Relaxed surfaces of Cs3Sb2Br9 (P-3m1)

Miller indices refer to the conventional cell with roughly a = 7.9 Å, c = 9.7 Å. A slab's termination, or an adsorbate's site, needn't be the most stable one. Unless it was free, the lattice is the bulk crystal's, which may come from another functional.

A (0001) slab (18 Br, 6 Cs and 4 Sb atoms), relaxed in r2SCAN+rVV10:
28
Lattice="7.8286 0 0 -3.9143 6.7798 0 0 0 32.6132" pbc="T T F"
Br 1.945 1.123 8.172
Br 5.884 1.123 8.172
Br 3.914 4.534 8.172
Cs 0 4.52 8.515
Sb 3.914 2.26 9.544
Cs 0 0 11.488
Br 3.914 0.018 11.477
Br 1.973 3.381 11.477
Br 5.856 3.381 11.477
Sb 0 4.52 13.317
Cs 3.914 2.26 14.67
Br 0 2.277 14.759
Br -1.942 5.641 14.759
Br 1.942 5.641 14.759
Br 1.972 1.139 17.854
Br 5.857 1.139 17.854
Cs 0 4.52 17.943
Br 3.914 4.503 17.854
Sb 3.914 2.26 19.296
Cs 0 0 21.125
Br -1.941 3.399 21.136
Br 1.941 3.399 21.136
Br 0 6.761 21.136
Sb 0 4.52 23.069
Cs 3.914 2.26 24.098
Br 0 2.245 24.441
Br -1.97 5.657 24.441
Br 1.97 5.657 24.441

A (10-10) slab (36 Br, 12 Cs and 8 Sb atoms), relaxed in r2SCAN+rVV10:
56
Lattice="7.8286 0 0 0 19.325 0 0 0 29.9396" pbc="T T F"
Br 3.914 19.202 8.227
Cs 0 0.211 8.598
Br 1.963 3.271 9.305
Br 5.866 3.271 9.305
Br 2 13.233 9.526
Br 5.828 13.233 9.526
Sb 3.914 1.791 10.337
Sb 3.914 11.625 10.31
Br 0 16.24 10.371
Br 0 6.261 10.51
Cs 3.914 16.29 10.63
Cs 3.914 6.343 10.724
Br 2.008 9.604 11.397
Br 5.821 9.604 11.397
Br 1.955 0.055 11.736
Br 5.874 0.055 11.736
Sb 0 7.881 12.592
Br 3.914 3.277 12.666
Br 3.914 12.666 12.663
Cs 0 12.835 12.674
Cs 0 3.232 12.792
Sb 0 17.505 12.769
Br 1.952 15.976 13.8
Br 5.876 15.976 13.8
Br 1.913 6.458 13.851
Br 5.915 6.458 13.851
Br 0 9.821 14.831
Cs 3.914 9.522 14.896
Cs 3.914 0.14 15.044
Br 0 19.167 15.109
Br 1.913 3.205 16.089
Br 5.915 3.205 16.089
Br 1.952 13.011 16.139
Br 5.876 13.011 16.139
Cs 0 6.431 17.148
Sb 0 11.482 17.17
Sb 0 1.781 17.347
Br 3.914 6.385 17.274
Cs 0 16.152 17.266
Br 3.914 16.322 17.277
Br 1.955 9.607 18.204
Br 5.874 9.607 18.204
Br 2.008 0.058 18.543
Br 5.821 0.058 18.543
Cs 3.914 3.319 19.215
Cs 3.914 12.697 19.309
Br 0 3.401 19.43
Sb 3.914 7.872 19.603
Br 0 12.747 19.568
Sb 3.914 17.362 19.629
Br 2 15.755 20.413
Br 5.828 15.755 20.413
Br 1.963 6.392 20.635
Br 5.866 6.392 20.635
Cs 0 9.452 21.342
Br 3.914 9.785 21.713

A (01-11) slab (18 Br, 6 Cs and 4 Sb atoms), relaxed in r2SCAN+rVV10:
28
Lattice="7.8286 0 0 -3.9143 11.8038 0 0 0 27.4798" pbc="T T F"
Br 2.455 1.726 8.478
Br 4.012 10.424 9.138
Cs -0.011 10.38 9.411
Sb 0.183 1.144 9.922
Br -2.026 7.254 10.04
Br 1.928 7.324 10.069
Br 0.016 3.906 10.918
Cs 3.869 3.95 11.118
Br 5.862 0.661 11.674
Sb -0.061 6.677 11.725
Br 1.745 0.602 11.899
Br -0.126 9.155 12.841
Cs 3.732 9.157 12.888
Br 5.818 5.816 13.727
Br 1.904 5.867 13.753
Cs -0.182 2.525 14.592
Br 3.789 2.528 14.639
Br -2.169 11.08 15.581
Sb 3.853 5.005 15.755
Br 1.947 11.022 15.805
Cs -0.045 7.733 16.362
Br 3.93 7.776 16.562
Br 1.889 4.429 17.439
Br 5.842 4.359 17.411
Sb 4.098 10.538 17.557
Cs 3.903 1.303 18.068
Br 0.097 1.258 18.342
Br -1.459 9.957 19.002

A (01-12) slab (27 Br, 9 Cs and 6 Sb atoms), relaxed in r2SCAN+rVV10:
42
Lattice="7.8286 0 0 0 16.6501 0 0 0 28.281" pbc="T T F"
Br 1.976 8.537 8.235
Br 5.812 8.477 8.215
Br 2.448 2.676 8.58
Sb 7.8 8.491 9.906
Sb 0.189 2.632 10.148
Br 0.046 5.524 10.139
Br 7.763 11.125 10.246
Cs 3.876 5.637 10.326
Br 0.126 16.615 10.303
Cs 3.937 0.06 10.51
Cs 3.891 10.898 10.455
Br 5.872 2.762 11.981
Br 1.962 13.838 12.047
Br 5.831 13.912 12.08
Br 1.763 2.781 12.185
Br 5.84 8.217 12.234
Br 1.873 8.273 12.282
Sb 3.862 13.961 13.949
Cs 7.659 5.449 14.114
Br 3.924 11.043 14.14
Cs 7.789 11.043 14.14
Br 3.804 16.642 14.118
Br 3.804 5.443 14.163
Cs 7.659 16.636 14.167
Sb 3.862 8.125 14.332
Br 1.873 13.813 15.999
Br 5.84 13.869 16.047
Br 1.763 2.654 16.096
Br 1.962 8.248 16.234
Br 5.831 8.174 16.201
Br 5.872 2.674 16.3
Cs 3.937 5.375 17.771
Cs 3.891 11.187 17.826
Br 0.126 5.471 17.978
Br 7.763 10.96 18.035
Cs 3.876 16.449 17.955
Sb 0.189 2.803 18.133
Br 0.046 16.562 18.142
Sb 7.8 13.595 18.375
Br 2.448 2.76 19.701
Br 1.976 13.548 20.046
Br 5.812 13.609 20.066
